Relaxed structures: Fm-3m Ag(100) on R-3m AgScO2(01-12)

5 cells of Ag(100) on 2 of AgScO2(01-12), with [031] along [2-1-10]; the film is strained by +0.1% and −0.9% in the plane and +0.5% along its normal. The learned potential PET-MAD placed the film on the substrate, for up to three pairs of terminations. DFT then relaxed up to 6 Å on each side of the interface, with the rest of the substrate held and the rest of the film rigid, and the same atoms of each slab alone.

The interface (Ag44O28Sc14), relaxed in r2SCAN+rVV10:
86
Lattice="6.3988 0 0 0 6.4604 0 0 0 43.2" pbc="T T F"
O 3.198 3.623 6.958
O 6.398 3.623 6.958
Ag 3.199 1.649 7.538
Ag 6.398 1.649 7.538
Sc 1.601 4.682 7.548
Sc 4.8 4.682 7.548
O 0 6.079 7.984
O 3.2 6.079 7.984
O 1.6 4.469 9.562
O 4.8 4.469 9.562
Ag 1.601 2.486 10.144
Ag 4.8 2.486 10.144
Sc 0 5.757 10.068
Sc 3.199 5.757 10.068
O 1.601 0.5 10.679
O 4.8 0.5 10.679
O 0 5.272 12.138
O 3.199 5.272 12.138
Sc 1.6 0.061 12.729
Sc 4.799 0.061 12.729
Ag 0 3.292 12.729
Ag 3.199 3.292 12.729
O 0 1.311 13.32
O 3.199 1.311 13.32
O 1.6 6.064 14.793
O 4.799 6.064 14.793
Sc 0 0.854 15.384
Sc 3.199 0.854 15.384
Ag 1.6 4.084 15.384
Ag 4.799 4.084 15.384
O 1.6 2.103 15.975
O 4.799 2.103 15.975
O 0 0.396 17.448
O 3.199 0.396 17.448
Sc 1.6 1.646 18.039
Sc 4.799 1.646 18.039
Ag 0 4.876 18.039
Ag 3.199 4.876 18.039
O 0 2.896 18.63
O 3.199 2.896 18.63
O 1.601 1.189 20.096
O 4.798 1.191 20.095
Ag 1.583 5.667 20.646
Ag 4.816 5.67 20.64
Sc 0 2.403 20.696
Sc 3.2 2.405 20.696
O 1.59 3.693 21.232
O 4.809 3.698 21.229
O 3.204 2.071 22.736
O 6.395 2.052 22.764
Sc 1.623 3.38 23.239
Sc 4.776 3.41 23.238
Ag 0.031 0.079 23.442
O 3.184 4.553 23.774
O 0.005 4.494 23.893
Ag 3.288 0.319 24.063
Ag 1.319 1.009 26.018
Ag 3.875 2.241 26.089
Ag 0.032 3.552 26.078
Ag 2.637 4.854 26.061
Ag 5.197 6.184 26.078
Ag 3.241 0.313 28.087
Ag 5.824 1.634 28.083
Ag 1.967 2.937 28.081
Ag 4.539 4.209 28.088
Ag 0.705 5.506 28.074
Ag 1.339 0.986 30.131
Ag 3.89 2.263 30.125
Ag 0.05 3.562 30.146
Ag 2.618 4.854 30.147
Ag 5.183 6.155 30.126
Ag 3.256 0.333 32.18
Ag 5.815 1.625 32.18
Ag 1.976 2.917 32.18
Ag 4.536 4.209 32.18
Ag 0.696 5.501 32.18
Ag 1.333 0.977 34.239
Ag 3.893 2.269 34.239
Ag 0.054 3.561 34.239
Ag 2.613 4.853 34.239
Ag 5.173 6.145 34.239
Ag 3.252 0.332 36.258
Ag 5.811 1.624 36.258
Ag 1.972 2.916 36.258
Ag 4.531 4.208 36.258
Ag 0.692 5.5 36.258

The strained slab of Fm-3m Ag(100) alone (Ag30), relaxed in r2SCAN+rVV10:
30
Lattice="6.3988 0 0 0 6.4604 0 0 0 24" pbc="T T F"
Ag 1.338 0.966 6.897
Ag 3.897 2.258 6.898
Ag 0.058 3.55 6.897
Ag 2.618 4.842 6.897
Ag 5.177 6.134 6.897
Ag 3.259 0.319 8.918
Ag 5.818 1.611 8.918
Ag 1.979 2.903 8.918
Ag 4.538 4.196 8.918
Ag 0.699 5.488 8.918
Ag 1.341 0.965 10.976
Ag 3.9 2.257 10.976
Ag 0.061 3.549 10.976
Ag 2.621 4.841 10.976
Ag 5.18 6.133 10.976
Ag 3.262 0.319 13.024
Ag 5.821 1.611 13.024
Ag 1.982 2.903 13.024
Ag 4.542 4.195 13.024
Ag 0.702 5.487 13.024
Ag 1.339 0.963 15.083
Ag 3.899 2.255 15.083
Ag 0.06 3.547 15.083
Ag 2.619 4.839 15.083
Ag 5.179 6.131 15.083
Ag 3.258 0.318 17.102
Ag 5.817 1.61 17.102
Ag 1.978 2.902 17.102
Ag 4.537 4.194 17.102
Ag 0.698 5.486 17.102
